Relaxed structures from a DFT study of AlH(CH3)F adsorbed on Al-terminated RuAl(100)

They can include metastable forms and reference structures, such as a clean host or a free molecule. Learned potentials proposed many of the starting structures, and made any amorphous part.

A slab (Al49CFH4Ru36), relaxed in rev-vdW-DF2 with the first 48 atoms held:
91
Lattice="10.7907 0 0 -4.1503 9.9606 0 0 0 25" pbc="T T F"
Al 0 0 6
Al 4.15 0.83 6
Al 8.3 1.66 6
Al 1.66 2.49 6
Al 5.81 3.32 6
Al -0.83 4.15 6
Al 3.32 4.98 6
Al 7.471 5.81 6
Al 0.83 6.64 6
Al 4.98 7.471 6
Al -1.66 8.3 6
Al 2.49 9.131 6
Ru 2.075 0.415 7.496
Ru 6.225 1.245 7.496
Ru -0.415 2.075 7.496
Ru 3.735 2.905 7.496
Ru 7.886 3.735 7.496
Ru 1.245 4.565 7.496
Ru 5.395 5.395 7.496
Ru -1.245 6.225 7.496
Ru 2.905 7.056 7.496
Ru 7.055 7.886 7.496
Ru 0.415 8.716 7.496
Ru 4.565 9.546 7.496
Al 0 0 8.993
Al 4.15 0.83 8.993
Al 8.3 1.66 8.993
Al 1.66 2.49 8.993
Al 5.81 3.32 8.993
Al -0.83 4.15 8.993
Al 3.32 4.98 8.993
Al 7.471 5.81 8.993
Al 0.83 6.64 8.993
Al 4.98 7.471 8.993
Al -1.66 8.3 8.993
Al 2.49 9.131 8.993
Ru 2.075 0.415 10.489
Ru 6.225 1.245 10.489
Ru -0.415 2.075 10.489
Ru 3.735 2.905 10.489
Ru 7.886 3.735 10.489
Ru 1.245 4.565 10.489
Ru 5.395 5.395 10.489
Ru -1.245 6.225 10.489
Ru 2.905 7.056 10.489
Ru 7.055 7.886 10.489
Ru 0.415 8.716 10.489
Ru 4.565 9.546 10.489
Al -0.004 0.033 11.987
Al 4.137 0.831 11.956
Al 8.333 1.669 11.986
Al 1.632 2.489 12.007
Al 5.818 3.326 11.96
Al -0.821 4.123 12.008
Al 3.312 4.974 11.965
Al 7.474 5.8 11.957
Al 0.829 6.631 11.964
Al 4.981 7.468 11.954
Al -1.659 8.308 11.96
Al 2.488 9.129 11.953
Ru 2.069 0.429 13.522
Ru 6.207 1.238 13.486
Ru 3.751 2.908 13.524
Ru 7.903 3.735 13.522
Ru 1.235 4.55 13.536
Ru 5.395 5.398 13.517
Ru -1.248 6.24 13.515
Ru 2.908 7.06 13.496
Ru 7.056 7.87 13.494
Ru 0.418 8.715 13.517
Ru 4.564 9.543 13.504
Ru -0.409 2.091 13.907
Al 4.148 0.819 14.777
Al 8.176 1.628 14.795
Al 5.827 3.326 14.775
Al 3.31 4.995 14.77
Al 7.465 5.802 14.78
Al 0.845 6.633 14.774
Al 4.973 7.471 14.78
Al -1.659 8.316 14.775
Al 2.493 9.124 14.779
Al 6.657 9.847 14.799
Al 1.815 2.522 14.931
Al -0.858 4.32 14.946
Al -0.375 2.314 16.508
H -0.78 4.016 16.683
F 1.444 2.486 16.773
H 9.932 0.308 18.075
H 8.55 1.418 18.078
C 9.652 1.374 18.06
H 10.014 1.828 18.996

A slab (Al49CFH4Ru36), relaxed in rev-vdW-DF2 with the first 48 atoms held:
91
Lattice="10.7907 0 0 -4.1503 9.9606 0 0 0 25" pbc="T T F"
Al 0 0 6
Al 4.15 0.83 6
Al 8.3 1.66 6
Al 1.66 2.49 6
Al 5.81 3.32 6
Al -0.83 4.15 6
Al 3.32 4.98 6
Al 7.471 5.81 6
Al 0.83 6.64 6
Al 4.98 7.471 6
Al -1.66 8.3 6
Al 2.49 9.131 6
Ru 2.075 0.415 7.496
Ru 6.225 1.245 7.496
Ru -0.415 2.075 7.496
Ru 3.735 2.905 7.496
Ru 7.886 3.735 7.496
Ru 1.245 4.565 7.496
Ru 5.395 5.395 7.496
Ru -1.245 6.225 7.496
Ru 2.905 7.056 7.496
Ru 7.055 7.886 7.496
Ru 0.415 8.716 7.496
Ru 4.565 9.546 7.496
Al 0 0 8.993
Al 4.15 0.83 8.993
Al 8.3 1.66 8.993
Al 1.66 2.49 8.993
Al 5.81 3.32 8.993
Al -0.83 4.15 8.993
Al 3.32 4.98 8.993
Al 7.471 5.81 8.993
Al 0.83 6.64 8.993
Al 4.98 7.471 8.993
Al -1.66 8.3 8.993
Al 2.49 9.131 8.993
Ru 2.075 0.415 10.489
Ru 6.225 1.245 10.489
Ru -0.415 2.075 10.489
Ru 3.735 2.905 10.489
Ru 7.886 3.735 10.489
Ru 1.245 4.565 10.489
Ru 5.395 5.395 10.489
Ru -1.245 6.225 10.489
Ru 2.905 7.056 10.489
Ru 7.055 7.886 10.489
Ru 0.415 8.716 10.489
Ru 4.565 9.546 10.489
Al 0.028 0.001 12.007
Al 4.118 0.821 11.986
Al 8.314 1.66 11.956
Al 1.664 2.457 11.987
Al 5.812 3.322 11.953
Al -0.832 4.143 11.96
Al 3.32 4.983 11.954
Al 7.472 5.82 11.964
Al 0.826 6.651 11.957
Al 4.988 7.477 11.965
Al -1.669 8.327 12.008
Al 2.482 9.125 11.96
Ru 6.244 1.252 13.486
Ru -0.409 2.061 13.522
Ru 3.737 2.908 13.504
Ru 7.883 3.736 13.517
Ru 1.244 4.581 13.494
Ru 5.392 5.391 13.496
Ru -1.242 6.211 13.515
Ru 2.905 7.053 13.517
Ru 7.066 7.901 13.536
Ru 0.397 8.716 13.522
Ru 4.549 9.543 13.523
Ru 2.069 0.4 13.907
Al 4.274 0.862 14.795
Al 8.303 1.671 14.777
Al 1.643 2.604 14.799
Al 5.807 3.327 14.779
Al -0.831 4.136 14.775
Al 3.328 4.98 14.78
Al 7.456 5.818 14.774
Al 0.835 6.649 14.78
Al 4.991 7.456 14.77
Al 2.473 9.125 14.775
Al -1.632 8.131 14.947
Al 6.485 9.929 14.93
Al 2.034 0.177 16.507
H -1.709 8.437 16.684
F 0.216 0.004 16.773
C 2.796 1.119 18.059
H 3.897 1.079 18.079
H 2.512 2.184 18.075
H 2.434 0.663 18.995

A slab (Al49CFH4Ru36), relaxed in rev-vdW-DF2 with the first 48 atoms held:
91
Lattice="10.7907 0 0 -4.1503 9.9606 0 0 0 25" pbc="T T F"
Al 0 0 6
Al 4.15 0.83 6
Al 8.3 1.66 6
Al 1.66 2.49 6
Al 5.81 3.32 6
Al -0.83 4.15 6
Al 3.32 4.98 6
Al 7.471 5.81 6
Al 0.83 6.64 6
Al 4.98 7.471 6
Al -1.66 8.3 6
Al 2.49 9.131 6
Ru 2.075 0.415 7.496
Ru 6.225 1.245 7.496
Ru -0.415 2.075 7.496
Ru 3.735 2.905 7.496
Ru 7.886 3.735 7.496
Ru 1.245 4.565 7.496
Ru 5.395 5.395 7.496
Ru -1.245 6.225 7.496
Ru 2.905 7.056 7.496
Ru 7.055 7.886 7.496
Ru 0.415 8.716 7.496
Ru 4.565 9.546 7.496
Al 0 0 8.993
Al 4.15 0.83 8.993
Al 8.3 1.66 8.993
Al 1.66 2.49 8.993
Al 5.81 3.32 8.993
Al -0.83 4.15 8.993
Al 3.32 4.98 8.993
Al 7.471 5.81 8.993
Al 0.83 6.64 8.993
Al 4.98 7.471 8.993
Al -1.66 8.3 8.993
Al 2.49 9.131 8.993
Ru 2.075 0.415 10.489
Ru 6.225 1.245 10.489
Ru -0.415 2.075 10.489
Ru 3.735 2.905 10.489
Ru 7.886 3.735 10.489
Ru 1.245 4.565 10.489
Ru 5.395 5.395 10.489
Ru -1.245 6.225 10.489
Ru 2.905 7.056 10.489
Ru 7.055 7.886 10.489
Ru 0.415 8.716 10.489
Ru 4.565 9.546 10.489
Al 0.006 0.002 11.958
Al 4.148 0.86 12.008
Al 8.284 1.658 11.963
Al 1.693 2.491 11.988
Al 5.782 3.313 12.009
Al -0.832 4.148 11.954
Al 3.333 4.949 11.987
Al 7.466 5.805 11.96
Al 0.831 6.639 11.952
Al 4.984 7.462 11.958
Al -1.658 8.306 11.959
Al 2.486 9.152 11.961
Ru 2.087 0.417 13.525
Ru 6.206 1.262 13.546
Ru -0.43 2.07 13.497
Ru 7.894 3.736 13.524
Ru 1.245 4.562 13.496
Ru 5.399 5.381 13.532
Ru -1.241 6.223 13.501
Ru 2.904 7.077 13.488
Ru 7.055 7.887 13.498
Ru 0.419 8.7 13.519
Ru 4.575 9.538 13.516
Ru 3.75 2.901 13.91
Al 8.29 1.642 14.769
Al 1.546 2.474 14.809
Al -0.824 4.157 14.777
Al 3.284 5.105 14.799
Al 7.48 5.827 14.769
Al 0.828 6.629 14.776
Al 4.989 7.459 14.777
Al -1.671 8.288 14.771
Al 2.499 9.15 14.771
Al -4.136 9.956 14.779
Al 4.169 0.667 14.925
Al 5.954 3.36 14.956
Al 3.939 2.837 16.513
F 4.102 1.006 16.761
H 6.859 3.457 16.991
C 5.792 3.413 17.278
H 2.88 3.36 17.602
H 5.573 4.384 17.749
H 5.779 2.631 18.06
